Relaxed structures from a DFT study of an adlayer of atomic H on Al-terminated RuAl(100)

They can include metastable forms and reference structures, such as a clean host or a free molecule. Learned potentials proposed many of the starting structures, and made any amorphous part.

A slab (Al48HRu36), relaxed in rev-vdW-DF2 with the first 48 atoms held:
85
Lattice="10.7907 0 0 -4.1503 9.9606 0 0 0 25" pbc="T T F"
Al 0 0 6
Al 4.15 0.83 6
Al 8.3 1.66 6
Al 1.66 2.49 6
Al 5.81 3.32 6
Al -0.83 4.15 6
Al 3.32 4.98 6
Al 7.471 5.81 6
Al 0.83 6.64 6
Al 4.98 7.471 6
Al -1.66 8.3 6
Al 2.49 9.131 6
Ru 2.075 0.415 7.496
Ru 6.225 1.245 7.496
Ru -0.415 2.075 7.496
Ru 3.735 2.905 7.496
Ru 7.886 3.735 7.496
Ru 1.245 4.565 7.496
Ru 5.395 5.395 7.496
Ru -1.245 6.225 7.496
Ru 2.905 7.056 7.496
Ru 7.055 7.886 7.496
Ru 0.415 8.716 7.496
Ru 4.565 9.546 7.496
Al 0 0 8.993
Al 4.15 0.83 8.993
Al 8.3 1.66 8.993
Al 1.66 2.49 8.993
Al 5.81 3.32 8.993
Al -0.83 4.15 8.993
Al 3.32 4.98 8.993
Al 7.471 5.81 8.993
Al 0.83 6.64 8.993
Al 4.98 7.471 8.993
Al -1.66 8.3 8.993
Al 2.49 9.131 8.993
Ru 2.075 0.415 10.489
Ru 6.225 1.245 10.489
Ru -0.415 2.075 10.489
Ru 3.735 2.905 10.489
Ru 7.886 3.735 10.489
Ru 1.245 4.565 10.489
Ru 5.395 5.395 10.489
Ru -1.245 6.225 10.489
Ru 2.905 7.056 10.489
Ru 7.055 7.886 10.489
Ru 0.415 8.716 10.489
Ru 4.565 9.546 10.489
Al 0.015 0 11.97
Al 4.136 0.83 11.97
Al 8.309 1.665 11.955
Al 1.666 2.477 11.97
Al 5.81 3.324 11.961
Al -0.831 4.141 11.955
Al 3.324 4.981 11.961
Al 7.466 5.809 11.961
Al 0.832 6.65 11.955
Al 4.981 7.466 11.961
Al -1.666 8.314 11.97
Al 2.482 9.126 11.955
Ru 6.246 1.25 13.505
Ru -0.41 2.072 13.539
Ru 3.736 2.907 13.546
Ru 7.889 3.733 13.533
Ru 1.242 4.586 13.505
Ru 5.395 5.395 13.524
Ru -1.242 6.205 13.504
Ru 2.902 7.058 13.533
Ru 7.055 7.884 13.547
Ru 0.41 8.719 13.539
Ru 4.545 9.541 13.504
Ru 2.075 0.415 13.68
Al 4.239 0.85 14.783
Al 8.306 1.659 14.784
Al 1.645 2.58 14.783
Al 5.816 3.326 14.784
Al -0.827 4.145 14.784
Al 3.323 4.988 14.784
Al 7.468 5.803 14.784
Al 0.827 6.646 14.784
Al 4.974 7.465 14.784
Al -1.644 8.211 14.783
Al 2.485 9.131 14.784
Al 6.552 9.941 14.783
H 2.078 0.42 15.364

A slab (Al48HRu36), relaxed in rev-vdW-DF2 with the first 48 atoms held:
85
Lattice="10.7907 0 0 -4.1503 9.9606 0 0 0 25" pbc="T T F"
Al 0 0 6
Al 4.15 0.83 6
Al 8.3 1.66 6
Al 1.66 2.49 6
Al 5.81 3.32 6
Al -0.83 4.15 6
Al 3.32 4.98 6
Al 7.471 5.81 6
Al 0.83 6.64 6
Al 4.98 7.471 6
Al -1.66 8.3 6
Al 2.49 9.131 6
Ru 2.075 0.415 7.496
Ru 6.225 1.245 7.496
Ru -0.415 2.075 7.496
Ru 3.735 2.905 7.496
Ru 7.886 3.735 7.496
Ru 1.245 4.565 7.496
Ru 5.395 5.395 7.496
Ru -1.245 6.225 7.496
Ru 2.905 7.056 7.496
Ru 7.055 7.886 7.496
Ru 0.415 8.716 7.496
Ru 4.565 9.546 7.496
Al 0 0 8.993
Al 4.15 0.83 8.993
Al 8.3 1.66 8.993
Al 1.66 2.49 8.993
Al 5.81 3.32 8.993
Al -0.83 4.15 8.993
Al 3.32 4.98 8.993
Al 7.471 5.81 8.993
Al 0.83 6.64 8.993
Al 4.98 7.471 8.993
Al -1.66 8.3 8.993
Al 2.49 9.131 8.993
Ru 2.075 0.415 10.489
Ru 6.225 1.245 10.489
Ru -0.415 2.075 10.489
Ru 3.735 2.905 10.489
Ru 7.886 3.735 10.489
Ru 1.245 4.565 10.489
Ru 5.395 5.395 10.489
Ru -1.245 6.225 10.489
Ru 2.905 7.056 10.489
Ru 7.055 7.886 10.489
Ru 0.415 8.716 10.489
Ru 4.565 9.546 10.489
Al 0 0 11.987
Al 4.141 0.827 11.973
Al 8.299 1.661 11.973
Al 1.657 2.486 11.972
Al 5.811 3.32 11.968
Al -0.83 4.14 11.973
Al 3.32 4.98 11.967
Al 7.47 5.82 11.973
Al 0.829 6.641 11.968
Al 4.983 7.474 11.972
Al -1.659 8.3 11.973
Al 2.5 9.134 11.973
Ru 2.049 0.407 13.533
Ru 6.217 1.246 13.531
Ru -0.412 2.048 13.533
Ru 3.734 2.907 13.525
Ru 7.881 3.743 13.531
Ru 1.247 4.565 13.525
Ru 5.393 5.396 13.526
Ru -1.241 6.218 13.531
Ru 2.906 7.054 13.526
Ru 7.053 7.912 13.533
Ru 0.423 8.715 13.531
Ru 4.591 9.553 13.533
Al 4.123 0.824 14.786
Al 8.305 1.657 14.792
Al 1.653 2.479 14.791
Al 5.809 3.321 14.797
Al -0.825 4.123 14.786
Al 3.32 4.98 14.797
Al 7.465 5.838 14.786
Al 0.831 6.64 14.797
Al 4.988 7.482 14.791
Al -1.664 8.303 14.792
Al 2.518 9.136 14.786
Al 0 0 15.101
H 0 0 16.722

A slab (Al48H4Ru36), relaxed in rev-vdW-DF2 with the first 48 atoms held:
88
Lattice="10.7907 0 0 -4.1503 9.9606 0 0 0 25" pbc="T T F"
Al 0 0 6
Al 4.15 0.83 6
Al 8.3 1.66 6
Al 1.66 2.49 6
Al 5.81 3.32 6
Al -0.83 4.15 6
Al 3.32 4.98 6
Al 7.471 5.81 6
Al 0.83 6.64 6
Al 4.98 7.471 6
Al -1.66 8.3 6
Al 2.49 9.131 6
Ru 2.075 0.415 7.496
Ru 6.225 1.245 7.496
Ru -0.415 2.075 7.496
Ru 3.735 2.905 7.496
Ru 7.886 3.735 7.496
Ru 1.245 4.565 7.496
Ru 5.395 5.395 7.496
Ru -1.245 6.225 7.496
Ru 2.905 7.056 7.496
Ru 7.055 7.886 7.496
Ru 0.415 8.716 7.496
Ru 4.565 9.546 7.496
Al 0 0 8.993
Al 4.15 0.83 8.993
Al 8.3 1.66 8.993
Al 1.66 2.49 8.993
Al 5.81 3.32 8.993
Al -0.83 4.15 8.993
Al 3.32 4.98 8.993
Al 7.471 5.81 8.993
Al 0.83 6.64 8.993
Al 4.98 7.471 8.993
Al -1.66 8.3 8.993
Al 2.49 9.131 8.993
Ru 2.075 0.415 10.489
Ru 6.225 1.245 10.489
Ru -0.415 2.075 10.489
Ru 3.735 2.905 10.489
Ru 7.886 3.735 10.489
Ru 1.245 4.565 10.489
Ru 5.395 5.395 10.489
Ru -1.245 6.225 10.489
Ru 2.905 7.056 10.489
Ru 7.055 7.886 10.489
Ru 0.415 8.716 10.489
Ru 4.565 9.546 10.489
Al 0.012 0.018 12.008
Al 4.12 0.821 11.97
Al 8.331 1.669 11.97
Al 1.648 2.472 12.008
Al 5.809 3.325 11.958
Al -0.826 4.119 11.97
Al 3.318 4.978 11.958
Al 7.465 5.81 11.958
Al 0.835 6.641 11.958
Al 4.982 7.473 11.958
Al -1.664 8.332 11.97
Al 2.492 9.126 11.958
Ru 6.225 1.245 13.462
Ru 3.726 2.907 13.517
Ru 1.25 4.557 13.517
Ru 5.396 5.394 13.5
Ru -1.245 6.225 13.462
Ru 2.904 7.056 13.5
Ru 7.05 7.894 13.517
Ru 4.575 9.544 13.517
Ru 7.882 3.738 13.554
Ru 0.419 8.713 13.554
Ru 2.047 0.434 13.653
Ru -0.387 2.056 13.653
Al 4.205 0.857 14.764
Al 8.246 1.633 14.764
Al 5.786 3.316 14.776
Al -0.826 4.211 14.764
Al 3.326 4.989 14.773
Al 7.465 5.835 14.776
Al 0.835 6.616 14.776
Al 4.975 7.462 14.773
Al -1.664 8.24 14.764
Al 2.515 9.135 14.776
Al 1.719 2.579 15.08
Al 6.581 9.872 15.08
H 2.009 0.46 15.319
H -0.348 2.031 15.319
H 1.708 2.562 16.694
H 6.592 9.888 16.693

A slab (Al48H4Ru36), relaxed in rev-vdW-DF2 with the first 48 atoms held:
88
Lattice="10.7907 0 0 -4.1503 9.9606 0 0 0 25" pbc="T T F"
Al 0 0 6
Al 4.15 0.83 6
Al 8.3 1.66 6
Al 1.66 2.49 6
Al 5.81 3.32 6
Al -0.83 4.15 6
Al 3.32 4.98 6
Al 7.471 5.81 6
Al 0.83 6.64 6
Al 4.98 7.471 6
Al -1.66 8.3 6
Al 2.49 9.131 6
Ru 2.075 0.415 7.496
Ru 6.225 1.245 7.496
Ru -0.415 2.075 7.496
Ru 3.735 2.905 7.496
Ru 7.886 3.735 7.496
Ru 1.245 4.565 7.496
Ru 5.395 5.395 7.496
Ru -1.245 6.225 7.496
Ru 2.905 7.056 7.496
Ru 7.055 7.886 7.496
Ru 0.415 8.716 7.496
Ru 4.565 9.546 7.496
Al 0 0 8.993
Al 4.15 0.83 8.993
Al 8.3 1.66 8.993
Al 1.66 2.49 8.993
Al 5.81 3.32 8.993
Al -0.83 4.15 8.993
Al 3.32 4.98 8.993
Al 7.471 5.81 8.993
Al 0.83 6.64 8.993
Al 4.98 7.471 8.993
Al -1.66 8.3 8.993
Al 2.49 9.131 8.993
Ru 2.075 0.415 10.489
Ru 6.225 1.245 10.489
Ru -0.415 2.075 10.489
Ru 3.735 2.905 10.489
Ru 7.886 3.735 10.489
Ru 1.245 4.565 10.489
Ru 5.395 5.395 10.489
Ru -1.245 6.225 10.489
Ru 2.905 7.056 10.489
Ru 7.055 7.886 10.489
Ru 0.415 8.716 10.489
Ru 4.565 9.546 10.489
Al 5.817 3.318 11.94
Al 3.319 4.982 11.95
Al 7.464 5.819 11.945
Al 0.839 6.646 11.944
Al -1.674 8.321 11.95
Al -0.004 0.011 12.002
Al 4.128 0.827 11.952
Al 8.323 1.653 11.96
Al 1.654 2.478 11.965
Al -0.823 4.124 11.953
Al 4.975 7.483 11.961
Al 2.506 9.124 11.957
Ru 6.231 1.241 13.484
Ru 3.755 2.906 13.52
Ru 7.889 3.756 13.524
Ru 1.245 4.583 13.514
Ru 5.4 5.371 13.489
Ru -1.244 6.225 13.464
Ru 2.905 7.053 13.537
Ru 7.049 7.896 13.525
Ru 0.39 8.713 13.511
Ru 2.059 0.418 13.645
Ru -0.406 2.05 13.644
Ru 4.574 9.552 13.652
Al 4.218 0.841 14.757
Al 8.223 1.722 14.76
Al 1.715 2.582 14.763
Al 5.821 3.317 14.777
Al -0.836 4.221 14.751
Al 3.332 4.984 14.778
Al 7.465 5.838 14.763
Al 0.819 6.647 14.775
Al 5.001 7.384 14.765
Al -1.663 8.219 14.764
Al 2.416 9.111 14.756
Al 6.657 9.865 15.077
H 2.068 0.494 15.321
H -0.387 2.015 15.322
H 4.527 9.618 15.328
H 6.648 9.927 16.696

A slab (Al48H4Ru36), relaxed in rev-vdW-DF2 with the first 48 atoms held:
88
Lattice="10.7907 0 0 -4.1503 9.9606 0 0 0 25" pbc="T T F"
Al 0 0 6
Al 4.15 0.83 6
Al 8.3 1.66 6
Al 1.66 2.49 6
Al 5.81 3.32 6
Al -0.83 4.15 6
Al 3.32 4.98 6
Al 7.471 5.81 6
Al 0.83 6.64 6
Al 4.98 7.471 6
Al -1.66 8.3 6
Al 2.49 9.131 6
Ru 2.075 0.415 7.496
Ru 6.225 1.245 7.496
Ru -0.415 2.075 7.496
Ru 3.735 2.905 7.496
Ru 7.886 3.735 7.496
Ru 1.245 4.565 7.496
Ru 5.395 5.395 7.496
Ru -1.245 6.225 7.496
Ru 2.905 7.056 7.496
Ru 7.055 7.886 7.496
Ru 0.415 8.716 7.496
Ru 4.565 9.546 7.496
Al 0 0 8.993
Al 4.15 0.83 8.993
Al 8.3 1.66 8.993
Al 1.66 2.49 8.993
Al 5.81 3.32 8.993
Al -0.83 4.15 8.993
Al 3.32 4.98 8.993
Al 7.471 5.81 8.993
Al 0.83 6.64 8.993
Al 4.98 7.471 8.993
Al -1.66 8.3 8.993
Al 2.49 9.131 8.993
Ru 2.075 0.415 10.489
Ru 6.225 1.245 10.489
Ru -0.415 2.075 10.489
Ru 3.735 2.905 10.489
Ru 7.886 3.735 10.489
Ru 1.245 4.565 10.489
Ru 5.395 5.395 10.489
Ru -1.245 6.225 10.489
Ru 2.905 7.056 10.489
Ru 7.055 7.886 10.489
Ru 0.415 8.716 10.489
Ru 4.565 9.546 10.489
Al 0.004 0.007 11.952
Al 4.152 0.815 11.968
Al 8.303 1.658 11.957
Al 1.655 2.498 11.966
Al 5.814 3.325 11.954
Al -0.817 4.152 11.968
Al 3.311 5.004 11.991
Al 7.471 5.8 11.961
Al 0.839 6.654 12.01
Al 4.947 7.462 11.967
Al -1.638 8.303 11.963
Al 2.483 9.106 11.977
Ru 2.074 0.414 13.537
Ru 6.229 1.255 13.51
Ru -0.415 2.065 13.509
Ru 3.732 2.935 13.478
Ru 7.89 3.728 13.51
Ru 1.263 4.582 13.539
Ru 5.382 5.388 13.521
Ru -1.244 6.222 13.517
Ru 7.05 7.885 13.463
Ru 4.583 9.542 13.525
Ru 0.42 8.702 13.641
Ru 2.878 7.025 13.661
Al 4.135 0.926 14.755
Al 8.308 1.669 14.788
Al 1.661 2.517 14.773
Al 5.804 3.329 14.774
Al -0.812 4.144 14.77
Al 7.467 5.804 14.763
Al 5.038 7.457 14.763
Al -1.728 8.268 14.769
Al 2.543 9.195 14.764
Al -4.14 9.958 14.789
Al 3.337 4.91 15.076
Al 0.759 6.542 15.087
H 2.837 7.066 15.328
H 0.477 8.701 15.314
H 3.387 4.931 16.69
H 0.751 6.672 16.697

A slab (Al48H4Ru36), relaxed in rev-vdW-DF2 with the first 48 atoms held:
88
Lattice="10.7907 0 0 -4.1503 9.9606 0 0 0 25" pbc="T T F"
Al 0 0 6
Al 4.15 0.83 6
Al 8.3 1.66 6
Al 1.66 2.49 6
Al 5.81 3.32 6
Al -0.83 4.15 6
Al 3.32 4.98 6
Al 7.471 5.81 6
Al 0.83 6.64 6
Al 4.98 7.471 6
Al -1.66 8.3 6
Al 2.49 9.131 6
Ru 2.075 0.415 7.496
Ru 6.225 1.245 7.496
Ru -0.415 2.075 7.496
Ru 3.735 2.905 7.496
Ru 7.886 3.735 7.496
Ru 1.245 4.565 7.496
Ru 5.395 5.395 7.496
Ru -1.245 6.225 7.496
Ru 2.905 7.056 7.496
Ru 7.055 7.886 7.496
Ru 0.415 8.716 7.496
Ru 4.565 9.546 7.496
Al 0 0 8.993
Al 4.15 0.83 8.993
Al 8.3 1.66 8.993
Al 1.66 2.49 8.993
Al 5.81 3.32 8.993
Al -0.83 4.15 8.993
Al 3.32 4.98 8.993
Al 7.471 5.81 8.993
Al 0.83 6.64 8.993
Al 4.98 7.471 8.993
Al -1.66 8.3 8.993
Al 2.49 9.131 8.993
Ru 2.075 0.415 10.489
Ru 6.225 1.245 10.489
Ru -0.415 2.075 10.489
Ru 3.735 2.905 10.489
Ru 7.886 3.735 10.489
Ru 1.245 4.565 10.489
Ru 5.395 5.395 10.489
Ru -1.245 6.225 10.489
Ru 2.905 7.056 10.489
Ru 7.055 7.886 10.489
Ru 0.415 8.716 10.489
Ru 4.565 9.546 10.489
Al 0.005 0.008 11.944
Al 8.309 1.658 11.948
Al 5.804 3.329 11.942
Al 7.46 5.803 11.946
Al -1.637 8.294 11.949
Al 4.154 0.829 11.955
Al 1.656 2.493 11.955
Al -0.812 4.148 11.959
Al 3.303 5.001 11.987
Al 0.836 6.642 11.967
Al 4.96 7.463 11.954
Al 2.486 9.113 11.965
Ru 2.088 0.389 13.507
Ru 6.229 1.263 13.502
Ru -0.407 2.067 13.539
Ru 3.732 2.94 13.496
Ru 7.871 3.73 13.485
Ru 5.375 5.395 13.527
Ru -1.264 6.216 13.541
Ru 7.059 7.882 13.467
Ru 4.593 9.545 13.513
Ru 1.27 4.548 13.619
Ru 2.891 7.04 13.657
Ru 0.425 8.737 13.655
Al 4.137 0.948 14.76
Al 8.302 1.669 14.773
Al 1.692 2.412 14.765
Al 5.811 3.327 14.768
Al -0.903 4.119 14.759
Al 7.431 5.795 14.765
Al 0.756 6.603 14.755
Al 5.054 7.474 14.762
Al -1.742 8.279 14.774
Al 2.574 9.228 14.756
Al -4.133 9.951 14.779
Al 3.414 4.923 15.07
H 1.285 4.565 15.297
H 2.759 7.04 15.336
H 0.514 8.723 15.344
H 3.306 4.961 16.688

A slab (Al48H8Ru36), relaxed in rev-vdW-DF2 with the first 48 atoms held:
92
Lattice="10.7907 0 0 -4.1503 9.9606 0 0 0 25" pbc="T T F"
Al 0 0 6
Al 4.15 0.83 6
Al 8.3 1.66 6
Al 1.66 2.49 6
Al 5.81 3.32 6
Al -0.83 4.15 6
Al 3.32 4.98 6
Al 7.471 5.81 6
Al 0.83 6.64 6
Al 4.98 7.471 6
Al -1.66 8.3 6
Al 2.49 9.131 6
Ru 2.075 0.415 7.496
Ru 6.225 1.245 7.496
Ru -0.415 2.075 7.496
Ru 3.735 2.905 7.496
Ru 7.886 3.735 7.496
Ru 1.245 4.565 7.496
Ru 5.395 5.395 7.496
Ru -1.245 6.225 7.496
Ru 2.905 7.056 7.496
Ru 7.055 7.886 7.496
Ru 0.415 8.716 7.496
Ru 4.565 9.546 7.496
Al 0 0 8.993
Al 4.15 0.83 8.993
Al 8.3 1.66 8.993
Al 1.66 2.49 8.993
Al 5.81 3.32 8.993
Al -0.83 4.15 8.993
Al 3.32 4.98 8.993
Al 7.471 5.81 8.993
Al 0.83 6.64 8.993
Al 4.98 7.471 8.993
Al -1.66 8.3 8.993
Al 2.49 9.131 8.993
Ru 2.075 0.415 10.489
Ru 6.225 1.245 10.489
Ru -0.415 2.075 10.489
Ru 3.735 2.905 10.489
Ru 7.886 3.735 10.489
Ru 1.245 4.565 10.489
Ru 5.395 5.395 10.489
Ru -1.245 6.225 10.489
Ru 2.905 7.056 10.489
Ru 7.055 7.886 10.489
Ru 0.415 8.716 10.489
Ru 4.565 9.546 10.489
Al 8.299 1.658 11.949
Al 5.812 3.313 11.945
Al 6.634 9.959 11.945
Al 4.159 0.809 11.964
Al 1.654 2.505 11.957
Al -0.813 4.176 11.969
Al 3.29 5.011 11.992
Al 7.486 5.811 11.957
Al 0.833 6.645 12.027
Al 4.958 7.47 11.964
Al -1.62 8.284 11.992
Al 2.47 9.101 12.012
Ru 2.072 0.389 13.482
Ru 6.233 1.239 13.495
Ru -0.411 2.063 13.49
Ru 3.734 2.931 13.467
Ru 7.873 3.735 13.49
Ru 5.373 5.382 13.482
Ru 7.079 7.894 13.467
Ru 4.557 9.551 13.495
Ru 1.263 4.574 13.625
Ru -1.244 6.246 13.625
Ru 2.898 7.055 13.637
Ru 0.417 8.709 13.637
Al 4.141 0.906 14.741
Al 1.692 2.41 14.741
Al -0.876 4.081 14.74
Al 7.384 5.809 14.741
Al 5.054 7.491 14.741
Al 8.299 1.658 14.77
Al 5.806 3.297 14.76
Al 6.621 9.948 14.76
Al 3.405 4.935 15.045
Al -1.735 8.361 15.045
Al 2.545 9.212 15.047
Al 0.836 6.649 15.081
H 1.257 4.583 15.294
H -1.233 6.243 15.294
H 2.869 7.051 15.301
H 0.424 8.681 15.301
H 3.4 4.916 16.653
H 0.784 6.571 16.677
H -1.75 8.349 16.653
H 2.53 9.19 16.654

A slab (Al48H8Ru36), relaxed in rev-vdW-DF2 with the first 48 atoms held:
92
Lattice="10.7907 0 0 -4.1503 9.9606 0 0 0 25" pbc="T T F"
Al 0 0 6
Al 4.15 0.83 6
Al 8.3 1.66 6
Al 1.66 2.49 6
Al 5.81 3.32 6
Al -0.83 4.15 6
Al 3.32 4.98 6
Al 7.471 5.81 6
Al 0.83 6.64 6
Al 4.98 7.471 6
Al -1.66 8.3 6
Al 2.49 9.131 6
Ru 2.075 0.415 7.496
Ru 6.225 1.245 7.496
Ru -0.415 2.075 7.496
Ru 3.735 2.905 7.496
Ru 7.886 3.735 7.496
Ru 1.245 4.565 7.496
Ru 5.395 5.395 7.496
Ru -1.245 6.225 7.496
Ru 2.905 7.056 7.496
Ru 7.055 7.886 7.496
Ru 0.415 8.716 7.496
Ru 4.565 9.546 7.496
Al 0 0 8.993
Al 4.15 0.83 8.993
Al 8.3 1.66 8.993
Al 1.66 2.49 8.993
Al 5.81 3.32 8.993
Al -0.83 4.15 8.993
Al 3.32 4.98 8.993
Al 7.471 5.81 8.993
Al 0.83 6.64 8.993
Al 4.98 7.471 8.993
Al -1.66 8.3 8.993
Al 2.49 9.131 8.993
Ru 2.075 0.415 10.489
Ru 6.225 1.245 10.489
Ru -0.415 2.075 10.489
Ru 3.735 2.905 10.489
Ru 7.886 3.735 10.489
Ru 1.245 4.565 10.489
Ru 5.395 5.395 10.489
Ru -1.245 6.225 10.489
Ru 2.905 7.056 10.489
Ru 7.055 7.886 10.489
Ru 0.415 8.716 10.489
Ru 4.565 9.546 10.489
Al 4.123 0.819 11.949
Al 8.319 1.668 11.946
Al 5.831 3.331 11.945
Al 3.317 4.975 11.937
Al 0.805 6.644 11.944
Al 5.013 7.466 11.947
Al 2.487 9.132 11.94
Al 0.014 0.01 11.994
Al 1.645 2.471 11.954
Al -0.843 4.15 11.994
Al 7.477 5.817 11.961
Al -1.668 8.299 12
Ru 2.91 7.052 13.443
Ru 6.228 1.247 13.466
Ru 3.736 2.903 13.474
Ru 1.234 4.582 13.496
Ru 5.378 5.386 13.536
Ru 0.417 8.718 13.511
Ru 4.57 9.525 13.493
Ru 2.052 0.405 13.63
Ru -0.417 2.077 13.596
Ru 7.912 3.72 13.61
Ru -1.254 6.225 13.606
Ru 7.078 7.92 13.603
Al 4.211 0.836 14.74
Al 8.254 1.562 14.741
Al 1.708 2.568 14.734
Al 5.749 3.291 14.749
Al 7.409 5.809 14.731
Al 0.899 6.668 14.746
Al 4.916 7.463 14.746
Al 2.49 9.121 14.747
Al 3.286 4.981 14.76
Al -0.74 4.172 15.029
Al -1.557 8.326 15.048
Al 6.555 9.946 15.041
H 1.975 0.435 15.301
H -0.419 2.08 15.268
H 7.966 3.697 15.289
H -1.382 6.206 15.276
H 7.162 7.901 15.276
H -0.804 4.154 16.641
H 10.697 0.028 16.651
H -1.597 8.268 16.656

A slab (Al48H8Ru36), relaxed in rev-vdW-DF2 with the first 48 atoms held:
92
Lattice="10.7907 0 0 -4.1503 9.9606 0 0 0 25" pbc="T T F"
Al 0 0 6
Al 4.15 0.83 6
Al 8.3 1.66 6
Al 1.66 2.49 6
Al 5.81 3.32 6
Al -0.83 4.15 6
Al 3.32 4.98 6
Al 7.471 5.81 6
Al 0.83 6.64 6
Al 4.98 7.471 6
Al -1.66 8.3 6
Al 2.49 9.131 6
Ru 2.075 0.415 7.496
Ru 6.225 1.245 7.496
Ru -0.415 2.075 7.496
Ru 3.735 2.905 7.496
Ru 7.886 3.735 7.496
Ru 1.245 4.565 7.496
Ru 5.395 5.395 7.496
Ru -1.245 6.225 7.496
Ru 2.905 7.056 7.496
Ru 7.055 7.886 7.496
Ru 0.415 8.716 7.496
Ru 4.565 9.546 7.496
Al 0 0 8.993
Al 4.15 0.83 8.993
Al 8.3 1.66 8.993
Al 1.66 2.49 8.993
Al 5.81 3.32 8.993
Al -0.83 4.15 8.993
Al 3.32 4.98 8.993
Al 7.471 5.81 8.993
Al 0.83 6.64 8.993
Al 4.98 7.471 8.993
Al -1.66 8.3 8.993
Al 2.49 9.131 8.993
Ru 2.075 0.415 10.489
Ru 6.225 1.245 10.489
Ru -0.415 2.075 10.489
Ru 3.735 2.905 10.489
Ru 7.886 3.735 10.489
Ru 1.245 4.565 10.489
Ru 5.395 5.395 10.489
Ru -1.245 6.225 10.489
Ru 2.905 7.056 10.489
Ru 7.055 7.886 10.489
Ru 0.415 8.716 10.489
Ru 4.565 9.546 10.489
Al 4.129 0.836 11.95
Al 8.319 1.641 11.941
Al 5.798 3.345 11.947
Al -0.824 4.138 11.938
Al 0.852 6.649 11.943
Al 1.667 2.478 11.952
Al 3.333 4.994 11.989
Al 7.433 5.83 11.954
Al 4.979 7.469 12.009
Al -1.684 8.312 11.95
Al 2.518 9.104 11.952
Al 6.643 9.947 11.994
Ru 6.251 1.244 13.45
Ru -0.412 2.067 13.496
Ru 3.73 2.914 13.515
Ru 7.883 3.739 13.482
Ru 1.247 4.584 13.479
Ru -1.25 6.206 13.462
Ru 0.414 8.719 13.496
Ru 2.067 0.405 13.611
Ru 5.365 5.402 13.627
Ru 2.919 7.037 13.622
Ru 7.038 7.908 13.624
Ru 4.582 9.535 13.622
Al 4.218 0.873 14.738
Al 8.306 1.728 14.743
Al 1.636 2.56 14.743
Al 5.81 3.256 14.743
Al -0.804 4.127 14.749
Al 7.525 5.768 14.726
Al 0.774 6.615 14.744
Al -1.594 8.238 14.736
Al 2.427 9.173 14.73
Al -0.014 0.097 15.051
Al 3.251 4.889 15.056
Al 4.979 7.462 15.064
H 2.105 0.353 15.287
H 5.356 5.411 15.3
H 2.932 7.045 15.293
H 7.055 7.949 15.299
H 4.55 9.506 15.295
H 0.025 0.083 16.661
H 3.252 4.952 16.666
H 4.984 7.477 16.668

A slab (Al48H8Ru36), relaxed in rev-vdW-DF2 with the first 48 atoms held:
92
Lattice="10.7907 0 0 -4.1503 9.9606 0 0 0 25" pbc="T T F"
Al 0 0 6
Al 4.15 0.83 6
Al 8.3 1.66 6
Al 1.66 2.49 6
Al 5.81 3.32 6
Al -0.83 4.15 6
Al 3.32 4.98 6
Al 7.471 5.81 6
Al 0.83 6.64 6
Al 4.98 7.471 6
Al -1.66 8.3 6
Al 2.49 9.131 6
Ru 2.075 0.415 7.496
Ru 6.225 1.245 7.496
Ru -0.415 2.075 7.496
Ru 3.735 2.905 7.496
Ru 7.886 3.735 7.496
Ru 1.245 4.565 7.496
Ru 5.395 5.395 7.496
Ru -1.245 6.225 7.496
Ru 2.905 7.056 7.496
Ru 7.055 7.886 7.496
Ru 0.415 8.716 7.496
Ru 4.565 9.546 7.496
Al 0 0 8.993
Al 4.15 0.83 8.993
Al 8.3 1.66 8.993
Al 1.66 2.49 8.993
Al 5.81 3.32 8.993
Al -0.83 4.15 8.993
Al 3.32 4.98 8.993
Al 7.471 5.81 8.993
Al 0.83 6.64 8.993
Al 4.98 7.471 8.993
Al -1.66 8.3 8.993
Al 2.49 9.131 8.993
Ru 2.075 0.415 10.489
Ru 6.225 1.245 10.489
Ru -0.415 2.075 10.489
Ru 3.735 2.905 10.489
Ru 7.886 3.735 10.489
Ru 1.245 4.565 10.489
Ru 5.395 5.395 10.489
Ru -1.245 6.225 10.489
Ru 2.905 7.056 10.489
Ru 7.055 7.886 10.489
Ru 0.415 8.716 10.489
Ru 4.565 9.546 10.489
Al 8.301 1.648 11.937
Al 1.659 2.507 11.95
Al 5.807 3.321 11.932
Al 6.645 9.945 11.94
Al 4.16 0.817 11.953
Al -0.813 4.18 11.959
Al 3.293 4.998 11.977
Al 7.479 5.823 11.956
Al 0.822 6.64 12.007
Al 4.976 7.471 11.954
Al -1.645 8.281 11.985
Al 2.48 9.109 11.964
Ru 2.083 0.396 13.477
Ru 6.231 1.258 13.499
Ru -0.414 2.076 13.473
Ru 3.737 2.937 13.471
Ru 7.877 3.712 13.477
Ru 5.37 5.388 13.493
Ru 4.59 9.543 13.524
Ru 1.261 4.575 13.634
Ru -1.247 6.249 13.627
Ru 2.873 7.028 13.604
Ru 7.088 7.891 13.585
Ru 0.407 8.708 13.629
Al 4.128 0.924 14.733
Al 1.695 2.414 14.732
Al -0.878 4.082 14.727
Al 7.4 5.724 14.729
Al 4.98 7.449 14.721
Al 2.541 9.199 14.737
Al 0.015 0.074 14.757
Al 8.307 1.66 14.773
Al 5.799 3.319 14.761
Al -1.671 8.395 15.049
Al 3.405 4.915 15.053
Al 0.818 6.628 15.065
H 1.263 4.585 15.305
H -1.288 6.279 15.3
H 2.847 7.02 15.277
H 7.086 7.83 15.263
H 0.458 8.692 15.3
H 3.374 4.939 16.663
H 0.816 6.644 16.671
H -1.729 8.382 16.659
